Relaxed structures from a DFT study of an O vacancy near the interface of amorphous HfO2 on amorphous In3GaZn2O8

They can include metastable forms and reference structures, such as a clean host or a free molecule. Learned potentials proposed many of the starting structures, and made any amorphous part.

A periodic cell (Ga20Hf80In60O319Zn40, charge +1, net moment 1 μB), relaxed in HSE06:
519
Lattice="11 11 0 -11 11 0 0 0 26.6804" pbc="T T T"
O 4.344 5.781 0.329
In 1.721 9.232 0.259
O 4.352 16.769 0.312
In 1.716 20.254 0.305
O 5.042 11.023 0.519
O -5.934 11.051 0.519
O -7.526 8.281 0.725
O 3.48 8.288 0.717
Ga 0.832 4.069 0.753
Ga 0.832 15.083 0.763
O -0.495 5.381 0.907
In -1.356 12.822 0.947
O -0.478 16.431 0.941
In -1.369 1.83 0.959
O 0.412 7.772 1.115
Zn -5.942 12.903 1.104
Zn 5.07 12.88 1.101
O 0.369 18.846 1.127
O -3.967 5.294 1.414
Zn -4.088 7.362 1.394
Zn 6.884 7.381 1.416
O -3.949 16.308 1.431
O -3.578 9.675 1.464
O 7.388 9.69 1.46
O -2.139 7.349 1.572
O -2.161 18.386 1.603
In -1.427 20.401 1.707
In -1.39 9.395 1.788
O 0.588 2.582 1.905
In -6.052 9.506 1.908
O 0.701 10.207 1.888
In 1.914 11.932 1.915
O 0.614 13.585 1.922
O 1.935 5.056 1.977
In 4.859 9.524 1.96
In -9.112 11.951 1.992
O 1.929 16.09 1.965
In 3.651 6.533 2.098
In 3.685 17.517 2.088
O 0.68 21.16 2.145
In -2.106 5.261 2.337
Zn -3.766 11.433 2.283
Zn 7.208 11.419 2.31
Ga 0.732 6.456 2.399
O -7.443 13.179 2.435
O 3.564 13.152 2.432
Zn -5.054 15.144 2.45
Zn 5.937 15.124 2.434
In -2.087 16.281 2.368
Ga 0.739 17.504 2.39
O -1.756 11.413 2.484
O 9.252 11.354 2.484
O -4.574 13.289 2.542
O 6.458 13.283 2.505
O -1.827 3.195 2.768
O -5.601 7.613 2.751
O 5.369 7.629 2.757
O -1.817 14.219 2.771
O -7.787 10.448 2.862
O 3.116 10.409 2.918
Zn 3.025 3.833 3.293
O 2.109 7.361 3.269
Zn 3.02 14.823 3.258
O 2.151 18.359 3.251
O 4.605 5.049 3.443
O 4.608 16.03 3.433
O -5.189 10.699 3.544
O 5.763 10.722 3.56
O -0.497 5.928 3.653
In -9.206 9.273 3.749
In 1.526 9.259 3.69
O -0.531 17.149 3.654
Zn -6.698 11.898 3.81
O -0.752 9.078 3.874
Zn 4.192 11.847 3.86
In -0.003 3.428 4.01
Zn -3.223 13.44 3.981
Zn 7.765 13.452 3.98
In 0.017 14.256 4.008
O -3.101 5.621 4.233
O -3.115 16.62 4.241
O 0.665 1.358 4.313
O 0.665 12.219 4.314
In -1.078 11.085 4.537
In 9.983 11.143 4.509
In -5.232 6.575 4.657
In 5.714 6.584 4.666
In -1.772 7.371 4.666
O 1.832 15 4.731
In -1.867 18.378 4.677
O 1.86 3.991 4.792
O -3.724 8.091 4.874
O 7.227 8.118 4.85
O 8.04 11.699 4.938
O -2.992 11.687 4.957
In -4.366 9.932 5.325
In 6.624 9.971 5.328
O -7.525 12.276 5.465
O 3.454 12.309 5.524
O -1.192 14.675 5.617
O -1.206 3.695 5.651
O 3.801 6.926 5.677
O 1.826 9.33 5.743
O -3.94 14.097 5.69
O 7.061 14.098 5.687
O 3.829 17.884 5.674
O -9.14 9.215 5.773
Ga -2.918 4.661 5.863
Ga -2.915 15.647 5.853
In 2.592 5.28 6.245
In 2.591 16.236 6.215
O -6.266 9.687 6.32
O 4.733 9.713 6.328
In 1.518 12.041 6.272
In -9.459 12.206 6.251
O -4.69 16.529 6.345
O -4.683 5.515 6.351
O -1.104 7.893 6.545
Ga 3.33 8.492 6.52
O -0.383 10.996 6.54
O 10.69 11.029 6.505
O -1.129 18.971 6.503
Ga -7.616 8.421 6.568
Ga -6.755 11.387 6.897
Ga 4.254 11.406 6.934
Zn -5.497 14.598 6.884
Zn 5.502 14.591 6.883
Zn 0.3 9.142 6.992
In -3.394 12.423 6.969
In 7.627 12.436 6.957
Zn 0.322 20.173 6.985
O -3.581 10.359 7.21
O 7.448 10.37 7.196
O -5.456 12.568 7.389
O 5.568 12.572 7.403
O -2.162 16.331 7.409
O 3.83 4.265 7.5
O -2.202 5.302 7.468
O 1.005 5.516 7.494
O 3.829 15.255 7.496
O 1.016 16.503 7.477
In -0.438 3.978 7.678
In -0.425 14.957 7.653
O 0.851 2.267 7.927
Ga -1.859 7.036 7.947
O -8.279 11.29 7.89
O 2.73 11.258 7.925
O 0.84 13.221 7.908
Ga -1.852 18.061 7.914
O -1.91 2.3 8.068
O -1.928 13.314 8.061
Zn -4.63 6.04 8.177
O 2.792 8.109 8.241
Zn -4.645 17.068 8.165
O 2.84 19.092 8.288
In -0.714 11.57 8.574
In 10.313 11.574 8.567
O -3.47 7.549 8.738
O 7.537 7.561 8.713
O -4.662 15.093 8.795
O 6.332 15.072 8.81
O 0.46 9.755 8.87
O 0.486 20.761 8.859
Zn 1.464 6.718 8.994
Zn 1.467 17.705 8.984
In -3.982 9.648 9.092
In 7.037 9.665 9.084
O -0.6 7.016 9.295
O -0.596 18.026 9.259
Zn -5.59 12.316 9.409
Zn 5.431 12.327 9.427
Zn -8.874 12.945 9.374
Zn 2.119 12.921 9.361
In 4.309 4.47 9.549
In -8.373 9.797 9.524
In 2.596 9.769 9.543
In 4.3 15.456 9.548
O -6.001 10.387 9.573
O 5.033 10.393 9.566
O -1.98 10.038 9.739
O 9.046 10.04 9.721
O -3.718 12.259 9.71
O 7.302 12.252 9.721
In -2.983 14.361 9.744
In -2.979 3.355 9.754
O -0.971 4.23 9.796
O -5.735 6.406 9.828
O 5.267 6.424 9.826
O -0.97 15.236 9.773
O 3.979 13.446 9.884
O -7.013 13.462 9.89
O 2.655 16.643 10.246
O 2.66 5.653 10.251
Ga -0.515 8.796 10.267
Ga -0.495 19.794 10.257
O -0.567 1.195 10.518
O -0.591 12.194 10.521
O 1.319 8.033 10.716
O 2.302 11.439 10.744
O -8.683 11.45 10.737
O 1.305 19.013 10.711
Ga -1.21 5.898 10.785
Ga -1.202 16.901 10.762
In -4.007 7.042 10.993
In 7.002 7.05 10.983
In 3.774 7.173 11.144
In 3.767 18.175 11.121
O 1.648 2.963 11.188
O -2.999 5.258 11.166
O -4.376 9.059 11.153
O 6.653 9.066 11.154
In -2.497 11.584 11.247
In 8.532 11.576 11.248
O 1.64 13.957 11.178
O -2.995 16.265 11.154
O -1.851 7.656 11.329
O -1.835 18.656 11.31
O -7.445 9.139 11.535
O 3.58 9.144 11.522
Ga -5.851 10.121 11.546
Ga 5.17 10.125 11.528
In -0.39 3.024 11.587
In -0.398 14.025 11.577
O -2.485 2.698 11.769
Zn 0.743 11.379 11.85
O -2.495 13.706 11.759
Zn -10.237 11.379 11.853
In -7.435 12.92 11.927
In 3.554 12.909 11.921
O 4.043 4.067 12.11
In 2.03 4.78 12.111
O -0.211 9.68 12.087
O 4.037 15.058 12.106
In 2.025 15.775 12.104
O -0.201 20.684 12.081
O -0.13 5.228 12.168
O -5.579 11.877 12.218
O 5.422 11.879 12.214
O -0.135 16.223 12.156
O -5.606 6.745 12.542
O 5.407 6.745 12.543
In 1.306 8.314 12.791
In 1.315 19.312 12.782
Zn -2.959 4.201 12.907
Zn -2.958 15.212 12.9
O -2.953 10.696 13.02
O 8.062 10.695 13.021
In -1.892 8.795 13.085
In -1.883 19.79 13.074
O -0.172 1.513 13.158
O 2.599 6.596 13.165
O -0.178 12.517 13.158
O 2.59 17.586 13.168
Ga 4.975 5.094 13.275
Ga 4.964 16.091 13.269
O -8.384 12.006 13.56
O 2.617 12.007 13.564
O -5.804 9.855 13.668
O 5.204 9.856 13.668
O -4.609 15.092 13.801
O 6.385 15.094 13.797
O -0.313 7.485 13.861
O 1.228 14.932 13.948
O -0.31 18.484 13.853
O 1.231 3.932 13.952
Zn -5.139 8.045 13.98
Zn 5.872 8.05 13.978
O -3.279 7.743 14.102
O 7.73 7.739 14.094
Hf -4.641 11.413 14.211
Hf 6.363 11.415 14.207
Zn -7.633 10.367 14.334
Zn 3.375 10.368 14.33
O -1.81 4.595 14.418
Hf -0.035 5.575 14.374
O -1.808 15.595 14.414
Hf -0.033 16.576 14.368
Hf 1.192 2.032 14.687
O 2.231 8.769 14.651
Zn -1.21 11.742 14.705
Zn 9.791 11.735 14.699
Hf 1.192 13.033 14.684
O 2.229 19.766 14.65
O 4.319 5.304 15.009
O 4.316 16.303 15.007
O -5.79 12.926 15.097
O 5.213 12.926 15.093
Hf 3.133 7 15.346
Hf 3.129 17.997 15.344
O -10.504 10.958 15.397
O 0.495 10.959 15.395
O -2.924 11.454 15.388
O 8.078 11.454 15.387
Zn -2.714 6.721 15.573
Zn -2.712 17.723 15.573
O -0.554 2.447 15.663
O -6.112 7.98 15.674
O 4.893 7.981 15.671
O -0.554 13.449 15.665
O 1.482 5.918 15.818
Hf -5.177 14.898 15.774
Hf 5.823 14.901 15.77
O 1.48 16.915 15.819
O -5.135 10.768 16.186
O 5.869 10.769 16.186
O -8.535 13.379 16.234
O 2.464 13.382 16.231
O -0.995 5.952 16.254
O -7.88 10.719 16.292
O 3.124 10.72 16.289
O -0.995 16.952 16.252
Hf -1.746 3.867 16.438
O -4.046 5.451 16.388
O -3.516 13.809 16.39
O 7.485 13.81 16.388
Hf -1.746 14.87 16.438
O -4.043 16.448 16.389
Hf -9.628 9.743 16.68
Hf 1.375 9.744 16.675
Hf -6.657 12.214 16.848
Hf 4.345 12.217 16.844
O -3.36 7.941 17.069
O 7.641 7.941 17.068
Hf -5.189 8.937 17.202
Hf 5.812 8.938 17.2
O 2.486 7.831 17.263
Hf -3.216 11.921 17.317
Hf 7.785 11.921 17.314
O -6.332 14.393 17.345
O 4.67 14.394 17.341
O 2.481 18.832 17.265
O -0.202 8.296 17.383
O -0.206 19.295 17.386
O 0.139 4.119 17.601
Hf 0.646 6.422 17.64
O 0.137 15.121 17.602
Hf 0.643 17.42 17.641
O -1.53 10.693 17.67
O 9.469 10.692 17.674
Hf 2.016 3.319 17.913
Hf 2.016 14.321 17.911
O -1.752 2.087 18.244
O -2.364 4.663 18.221
O -1.753 13.086 18.248
O -2.365 15.661 18.224
Hf -1.958 8.817 18.344
O -5.057 12.274 18.328
O 5.946 12.274 18.326
Hf -1.96 19.815 18.346
Hf -3.918 6.027 18.352
O -5.691 7.397 18.434
O 5.31 7.394 18.432
Hf -3.92 17.025 18.353
O -6.504 9.9 18.531
O 4.497 9.898 18.531
O -3.779 10.029 18.526
O 7.221 10.027 18.524
O -9.713 10.681 18.482
O 1.292 10.682 18.475
O 2.183 5.187 18.713
O -7.637 12.895 18.684
O 3.365 12.896 18.679
O 2.181 16.19 18.711
O 0.898 2.143 19.133
O 0.899 13.143 19.128
Hf -0.517 0.576 19.233
Hf -0.512 11.575 19.228
O -5.018 15.811 19.337
O 5.98 15.817 19.332
Hf -0.947 3.687 19.434
Hf -7.377 8.155 19.394
Hf 3.627 8.151 19.396
Hf -5.76 13.998 19.447
Hf 5.244 14.002 19.442
Hf -0.947 14.686 19.436
O -0.307 5.889 19.508
O -2.649 7.198 19.502
O -0.311 16.889 19.511
O -2.652 18.194 19.502
O 1.515 7.732 19.758
O 1.51 18.735 19.762
O -0.976 9.498 19.999
Hf -5.105 10.703 20.033
Hf 5.898 10.702 20.029
O -0.985 20.497 20.006
Hf -8.506 11.687 20.094
Hf 2.502 11.683 20.085
O -4.177 13.44 20.518
O 6.828 13.451 20.514
Hf 1.534 5.791 20.634
Hf 1.533 16.791 20.634
O -1.17 1.955 20.706
O -2.279 4.513 20.734
O 3.632 6.564 20.662
O 2.723 9.723 20.747
O -6.489 12.039 20.734
O 4.52 12.042 20.726
O -1.163 12.95 20.706
O -2.277 15.506 20.746
O 3.629 17.567 20.656
O -8.285 9.727 20.753
O -5.933 9.036 20.913
O 5.075 9.034 20.912
O 0.485 4.002 21.041
O -10.366 11.199 21.012
O 0.644 11.198 21.002
O 0.492 15.001 21.036
Hf -1.691 6.354 21.135
Hf -1.696 17.352 21.139
Hf 0.713 9.086 21.191
O -6.698 14.687 21.159
O 4.304 14.694 21.151
Hf 0.707 20.085 21.194
O -3.682 10.639 21.392
O 7.323 10.647 21.386
O -8.702 12.929 21.73
O 2.309 12.933 21.715
O 0.113 6.993 21.885
O 0.109 17.988 21.889
Hf -3.523 14.494 21.996
Hf 7.492 14.498 21.994
Hf 0.314 2.159 22.081
O -2.944 7.617 22.107
Hf 0.329 13.154 22.069
O -2.954 18.617 22.104
Hf 4.389 5.489 22.23
Hf 4.399 16.499 22.223
O -4.583 5.221 22.388
O -4.592 16.219 22.391
O 2.259 5.639 22.536
O 2.263 16.644 22.537
Hf 3.907 9.148 22.597
Hf -7.102 9.153 22.598
Hf 4.159 13.157 22.647
Hf -2.787 9.53 22.671
Hf 8.213 9.532 22.662
Hf -6.852 13.147 22.661
O 1.969 8.569 22.826
O -0.771 9.416 22.802
O 1.959 19.573 22.834
O -0.772 20.404 22.809
O -2.133 5.363 23.082
O -6.794 11.044 23.133
O 4.203 11.046 23.123
O -2.148 16.373 23.093
O -2.095 2.621 23.276
O -6.221 7.381 23.278
O 4.798 7.376 23.278
O -4.812 13.368 23.267
O 6.202 13.371 23.262
O -2.117 13.621 23.281
O 4.027 4.044 23.643
O 4.044 15.058 23.632
O 0.587 0.681 23.747
O 0.61 11.684 23.724
O 0.435 3.247 23.829
Hf -3.718 6.587 23.8
Hf 1.354 6.872 23.816
O 0.418 14.25 23.818
Hf -3.742 17.596 23.797
Hf 1.354 17.872 23.816
O -3.714 8.646 24.273
O 7.271 8.661 24.258
O -2.381 10.916 24.262
O 8.62 10.916 24.256
Hf -1.271 4.215 24.547
Hf -1.285 15.21 24.541
O -7.802 12.812 24.59
O 3.21 12.846 24.564
Hf -0.477 10.26 24.686
Hf -3.468 12.71 24.674
Hf 7.545 12.712 24.668
Hf -0.486 21.245 24.694
O 3.755 9.213 24.849
O -0.059 5.915 24.906
O -7.256 9.211 24.857
O -4.86 11.192 24.931
O 6.135 11.215 24.938
O -0.065 16.912 24.908
O -5.231 5.819 24.995
O 5.76 5.806 25.002
O 2.812 6.311 25.047
O 2.808 17.309 25.051
O 0.592 8.514 25.241
Hf 1.168 1.896 25.279
Hf -6.865 11.117 25.279
Hf 4.124 11.132 25.259
Hf 1.171 12.917 25.258
O 0.582 19.502 25.26
O -2.954 3.513 25.482
O -2.576 6.26 25.487
O -2.957 14.513 25.49
O -2.588 17.28 25.494
Hf 3.847 4.347 25.606
Hf -6.511 7.395 25.575
Hf 4.492 7.399 25.583
Hf 3.846 15.334 25.596
Hf -3.69 9.902 26.066
Hf 7.271 9.905 26.06
O -0.133 0.53 26.245
O -0.407 3.105 26.205
O -1.69 9.159 26.225
O -0.155 11.596 26.19
O -0.403 14.153 26.225
O -1.718 20.152 26.215
O 2.161 3.518 26.281
Zn -4.248 4.68 26.29
O 2.163 14.517 26.291
Zn -4.238 15.694 26.306
Hf -0.965 18.108 26.34
Hf -0.963 7.113 26.357
O -5.727 14.203 26.405
O 5.268 14.188 26.399
O 6.05 8.298 26.55
O 2.375 11.295 26.498
O -4.969 8.325 26.571
O -8.626 11.271 26.57
O -3.05 11.972 26.636
O 7.962 11.969 26.633
